Relaxed point defects in Be2SnSiAs4 (P2221)

Each is one defect in a periodic cell, named by the atoms that it adds and removes. Nearby atoms may have rearranged, and its site needn't be the most stable one. Unless it was free, the lattice is the bulk crystal's, which may come from another functional.

One interstitial H atom (As32Be16HSi8Sn8, charge +1), loosely relaxed in r2SCAN+rVV10:
65
Lattice="0 10.9185 0 10.9722 0 0 0 5.4593 -10.8954" pbc="T T T"
Be 9.527 5.459 -10.892
Be 9.516 10.916 -10.887
As 8.066 9.636 -9.739
As 8.056 15.109 -9.741
As 5.471 6.937 -9.564
As 3.06 9.451 -9.57
As 5.484 12.381 -9.555
As 0.019 6.517 -9.533
As 10.951 12.027 -9.536
As 2.894 15.079 -9.37
H 1.955 10.484 -9.259
Be 1.465 5.445 -8.174
Si 6.789 5.47 -8.181
Sn 9.531 8.182 -8.219
Si 6.8 10.918 -8.187
Be 4.187 13.649 -8.191
Sn 9.514 13.682 -8.18
Be 4.218 8.154 -8.09
Be 1.249 11.1 -7.935
As 2.897 6.723 -7
As 2.918 12.207 -6.995
As 5.491 3.987 -6.829
As 10.958 4.392 -6.823
As 5.501 9.462 -6.81
As 10.894 9.804 -6.76
As 8.079 6.754 -6.644
As 8.073 12.208 -6.64
Si 4.18 5.443 -5.456
Be 9.531 5.468 -5.453
Sn 1.431 8.166 -5.461
Be 6.792 8.191 -5.451
Be 6.786 13.65 -5.461
Sn 1.414 13.651 -5.466
Si 4.177 10.906 -5.447
Be 9.492 10.932 -5.41
As 8.089 4.174 -4.313
As 8.061 9.636 -4.269
As 0.012 6.525 -4.092
As 5.484 6.922 -4.11
As 0.016 11.987 -4.091
As 5.485 12.382 -4.108
As 2.891 4.152 -3.918
As 2.892 9.604 -3.923
Sn 9.542 2.732 -2.761
Si 6.833 5.468 -2.77
Sn 9.554 8.191 -2.753
Be 4.2 2.727 -2.749
Be 1.459 5.448 -2.734
Be 4.199 8.189 -2.737
Be 1.458 10.892 -2.739
Si 6.792 10.919 -2.729
As 2.931 1.246 -1.605
As 2.9 6.743 -1.58
As 5.549 3.978 -1.431
As 10.949 4.396 -1.379
As 5.497 9.443 -1.375
As 10.96 9.839 -1.372
As 8.088 1.288 -1.196
As 8.089 6.752 -1.199
Sn 1.373 2.641 -0.136
Si 4.27 5.482 -0.12
Be 6.8 2.729 -0.017
Sn 1.436 8.186 -0.026
Be 6.793 8.189 -0.01
Si 4.179 10.902 -0.02

One interstitial H atom (As32Be16HSi8Sn8, charge -1), loosely relaxed in r2SCAN+rVV10:
65
Lattice="0 10.9185 0 10.9722 0 0 0 5.4593 -10.8954" pbc="T T T"
Si 4.192 5.454 -10.874
Be 9.532 10.927 -10.864
Be 6.807 13.658 -10.884
As 8.076 9.643 -9.714
As 8.068 15.111 -9.706
As 0.005 6.535 -9.565
As 5.509 6.928 -9.542
As 0.037 12 -9.539
As 5.486 12.406 -9.531
As 2.897 9.631 -9.377
As 2.899 15.056 -9.363
Be 1.45 5.459 -8.215
Be 4.208 8.212 -8.211
Sn 9.557 8.19 -8.192
Be 1.464 10.919 -8.164
Si 6.802 10.936 -8.172
Sn 9.559 13.656 -8.197
Si 6.757 5.436 -8.129
Be 4.225 13.685 -8.126
As 2.877 6.788 -7.135
As 2.925 12.2 -7.013
As 0 4.387 -6.818
As 5.506 9.454 -6.817
As 10.941 9.862 -6.815
As 5.387 4.107 -6.725
As 8.092 6.75 -6.64
As 8.067 12.247 -6.632
Be 6.743 2.786 -5.475
Sn 1.447 8.173 -5.517
Si 4.184 10.918 -5.452
Be 9.513 10.95 -5.45
Sn 1.436 13.629 -5.473
Be 9.527 5.464 -5.441
Be 6.826 8.204 -5.448
Si 3.9 5.742 -5.219
H 2.974 6.651 -4.405
As 8.078 4.174 -4.281
As 8.097 9.648 -4.277
As 0.031 6.519 -4.11
As 0.02 11.98 -4.1
As 5.495 12.388 -4.098
As 5.578 6.98 -4.04
As 2.905 9.608 -3.932
As 2.865 4.057 -3.843
Sn 9.563 2.728 -2.76
Sn 9.57 8.174 -2.762
Be 4.209 2.691 -2.701
Be 1.46 5.417 -2.719
Si 6.831 5.473 -2.722
Be 4.233 8.202 -2.716
Be 1.471 10.903 -2.73
Si 6.808 10.923 -2.735
As 2.93 6.726 -1.584
As 2.923 1.258 -1.542
As 5.513 3.998 -1.369
As 10.942 4.386 -1.352
As 10.962 9.837 -1.375
As 5.508 9.467 -1.35
As 8.09 1.298 -1.199
As 8.111 6.759 -1.17
Be 9.515 0.001 -0.001
Sn 1.436 2.724 -0.034
Be 6.804 2.736 -0.002
Si 4.191 5.47 -0.01
Sn 1.449 8.175 -0.049

One interstitial H atom (As32Be16HSi8Sn8, atomic moments summing to 0.4 μB), loosely relaxed in r2SCAN+rVV10:
65
Lattice="0 10.9185 0 10.9722 0 0 0 5.4593 -10.8954" pbc="T T T"
As 8.035 9.667 -9.75
As 8.043 15.107 -9.746
As 5.465 6.937 -9.566
As 5.448 12.41 -9.57
As 3.062 14.915 -9.565
As 10.93 6.56 -9.534
As 0.005 11.967 -9.53
As 2.889 9.626 -9.358
H 1.974 5.044 -9.236
Si 6.774 5.473 -8.195
Be 4.175 8.203 -8.195
Sn 9.5 8.238 -8.191
Be 1.459 10.921 -8.18
Si 6.765 10.945 -8.188
Sn 9.525 13.653 -8.231
Be 4.205 13.626 -8.094
Be 1.228 5.671 -7.937
As 2.906 6.77 -7.006
As 2.888 12.204 -7.013
As 5.477 4.022 -6.808
As 10.873 4.374 -6.779
As 5.471 9.464 -6.83
As 10.94 9.882 -6.846
As 8.062 12.234 -6.65
As 8.056 6.765 -6.645
Be 6.769 2.749 -5.455
Sn 1.385 8.211 -5.466
Be 6.765 8.206 -5.465
Si 4.151 10.916 -5.457
Be 9.512 10.943 -5.461
Sn 1.404 13.646 -5.466
Si 4.144 5.463 -5.443
Be 9.47 5.482 -5.413
As 8.039 4.186 -4.274
As 8.068 9.648 -4.323
As 0 6.521 -4.087
As 5.466 6.938 -4.113
As -0.001 11.981 -4.092
As 5.464 12.396 -4.117
As 2.887 4.153 -3.915
As 2.886 9.622 -3.911
Sn 9.546 2.745 -2.762
Be 4.185 8.202 -2.753
Sn 9.531 8.207 -2.773
Si 6.811 10.941 -2.778
Be 4.187 2.746 -2.74
Be 1.452 5.45 -2.744
Si 6.771 5.476 -2.735
Be 1.452 10.926 -2.742
As 2.889 1.307 -1.592
As 2.918 6.731 -1.618
As 5.472 4.009 -1.374
As 10.943 4.409 -1.392
As 5.525 9.458 -1.434
As 10.926 9.892 -1.407
As 8.072 1.314 -1.205
As 8.072 6.769 -1.199
Sn 1.348 8.127 -0.134
Si 4.237 10.953 -0.12
Be 9.491 0.01 -0.001
Sn 1.407 2.745 -0.024
Be 6.771 2.75 -0.017
Si 4.139 5.459 -0.017
Be 9.507 5.474 -0.003
Be 6.774 8.205 -0.021
